Relaxed point defects in Y2Cu2Mg (P4/mbm)

Each is one defect in a periodic cell, named by the atoms that it adds and removes. Nearby atoms may have rearranged, and its site needn't be the most stable one. Unless it was free, the lattice is the bulk crystal's, which may come from another functional.

One Y vacancy (Cu24Mg12Y23), relaxed in r2SCAN:
59
Lattice="7.6249 7.6249 0 -7.6249 7.6249 0 0 0 11.1286" pbc="T T T"
Mg 0.01 0.011 0.006
Mg -3.802 3.809 0.002
Cu -4.728 6.686 0.002
Cu -2.912 8.513 0.045
Cu 4.774 8.572 0.005
Cu 0.929 10.492 0.003
Cu -0.931 12.329 0.008
Mg 3.766 3.86 0.13
Cu -0.733 4.834 0.094
Cu 1.038 3.09 0.192
Cu 2.871 6.649 0.158
Mg 0.095 7.513 0.153
Cu 1.548 5.118 1.694
Y -1.267 2.57 1.856
Y -2.535 6.258 1.867
Y 5.179 6.382 1.851
Y -5.143 8.868 1.873
Y 2.58 8.959 1.856
Y -1.281 10.097 1.853
Y 1.299 12.737 1.856
Cu 1.066 3.236 3.396
Cu 2.776 6.583 3.46
Mg 3.769 3.885 3.562
Mg 0.082 7.58 3.582
Cu -4.721 6.682 3.738
Mg 7.606 7.618 3.71
Cu -2.882 8.48 3.679
Cu 4.779 8.587 3.706
Cu 0.934 10.511 3.715
Cu -0.949 12.328 3.693
Mg 3.736 11.404 3.756
Y -1.242 2.535 5.544
Y 1.336 5.153 5.548
Y 5.101 6.337 5.53
Y 2.524 8.862 5.539
Y -5.14 8.988 5.516
Y -1.32 10.095 5.53
Y -2.519 6.342 5.603
Y 1.261 12.743 5.568
Mg 0.008 0.028 7.411
Cu 0.946 2.947 7.42
Mg -3.793 3.803 7.404
Cu -0.875 4.755 7.414
Cu -4.744 6.732 7.417
Cu 2.929 6.697 7.421
Mg 0.019 7.61 7.41
Cu -2.916 8.559 7.425
Cu 4.774 8.569 7.407
Cu 0.904 10.478 7.408
Mg -3.796 11.448 7.413
Cu -0.948 12.315 7.417
Y -1.241 2.558 9.309
Y 1.375 5.157 9.279
Y -2.486 6.314 9.306
Y 5.135 6.348 9.29
Y 2.553 8.909 9.284
Y -5.126 8.954 9.307
Y -1.297 10.095 9.297
Y 1.291 12.727 9.275

One Mg vacancy (Cu24Mg11Y24), relaxed in r2SCAN:
59
Lattice="7.6249 7.6249 0 -7.6249 7.6249 0 0 0 11.1286" pbc="T T T"
Cu 0.99 3.01 0
Mg -3.812 3.812 0
Mg 3.812 3.812 0
Cu -0.945 4.72 0
Cu -4.615 6.635 0
Cu 2.905 6.68 0
Mg 0 7.625 0
Cu -2.905 8.57 0
Cu 4.615 8.615 0
Cu 0.945 10.529 0
Cu -0.99 12.24 0
Y -1.267 2.477 1.837
Y 5.148 6.357 1.837
Y -5.148 8.892 1.837
Y 1.267 12.773 1.837
Y 1.278 5.135 1.881
Y -2.49 6.346 1.881
Y 2.49 8.903 1.881
Y -1.278 10.115 1.881
Cu 0.91 2.872 3.692
Mg -3.812 3.812 3.679
Mg 3.812 3.812 3.679
Cu -0.94 4.712 3.703
Cu -4.753 6.715 3.692
Cu 2.912 6.685 3.703
Mg 0 7.625 3.741
Cu 4.753 8.535 3.692
Cu -2.912 8.564 3.703
Cu 0.94 10.537 3.703
Cu -0.91 12.378 3.692
Mg 0 0 3.848
Y -1.322 2.524 5.564
Y 1.295 5.105 5.564
Y -2.52 6.33 5.564
Y 5.101 6.302 5.564
Y -5.101 8.947 5.564
Y 2.52 8.92 5.564
Y -1.295 10.144 5.564
Y 1.322 12.726 5.564
Mg 0 0 7.28
Cu 0.91 2.872 7.437
Mg -3.812 3.812 7.449
Mg 3.812 3.812 7.449
Cu -0.94 4.712 7.426
Cu -4.753 6.715 7.437
Cu 2.912 6.685 7.426
Mg 0 7.625 7.387
Cu 4.753 8.535 7.437
Cu -2.912 8.564 7.426
Cu 0.94 10.537 7.426
Cu -0.91 12.378 7.437
Y 1.278 5.135 9.247
Y -2.49 6.346 9.247
Y 2.49 8.903 9.247
Y -1.278 10.115 9.247
Y -1.267 2.477 9.291
Y 5.148 6.357 9.291
Y -5.148 8.892 9.291
Y 1.267 12.773 9.291

One Cu vacancy (Cu23Mg12Y24, net moment 1.4 μB), relaxed in r2SCAN:
59
Lattice="7.6249 7.6249 0 -7.6249 7.6249 0 0 0 11.1286" pbc="T T T"
Cu 0.948 2.936 0
Cu -0.876 4.76 0
Cu -4.736 6.701 0
Mg -0.095 7.657 0
Cu -2.896 8.541 0
Cu 4.748 8.561 0
Cu 0.922 10.487 0
Mg -3.78 11.342 0
Mg 3.793 11.422 0
Cu -0.951 12.36 0
Mg -0.015 15.23 0
Y -1.294 2.518 1.849
Y 1.296 12.734 1.846
Y 1.316 5.128 1.867
Y -2.515 6.315 1.854
Y 5.1 6.313 1.858
Y -5.122 8.922 1.854
Y 2.501 8.912 1.858
Y -1.295 10.142 1.864
Cu 0.921 2.895 3.697
Mg 3.811 3.815 3.705
Cu -0.917 4.734 3.697
Cu -4.732 6.705 3.704
Cu 2.892 6.705 3.744
Mg 0.003 7.623 3.705
Mg 7.62 7.625 3.697
Cu -2.892 8.545 3.716
Cu 4.73 8.543 3.692
Cu 0.931 10.52 3.705
Mg 3.813 11.433 3.697
Cu -0.917 12.368 3.705
Y -1.297 2.515 5.564
Y 1.294 5.106 5.564
Y -2.517 6.317 5.564
Y 5.131 6.33 5.564
Y -5.121 8.921 5.564
Y 2.517 8.944 5.564
Y -1.288 10.149 5.564
Y 1.309 12.746 5.564
Cu 0.921 2.895 7.431
Mg 3.811 3.815 7.423
Cu -0.917 4.734 7.431
Cu -4.732 6.705 7.425
Cu 2.892 6.705 7.385
Mg 0.003 7.623 7.423
Mg 7.62 7.625 7.431
Cu -2.892 8.545 7.413
Cu 4.73 8.543 7.437
Cu 0.931 10.52 7.424
Mg 3.813 11.433 7.431
Cu -0.917 12.368 7.424
Y -1.294 2.518 9.28
Y 1.316 5.128 9.262
Y -2.515 6.315 9.275
Y 5.1 6.313 9.271
Y -5.122 8.922 9.275
Y 2.501 8.912 9.271
Y -1.295 10.142 9.264
Y 1.296 12.734 9.282
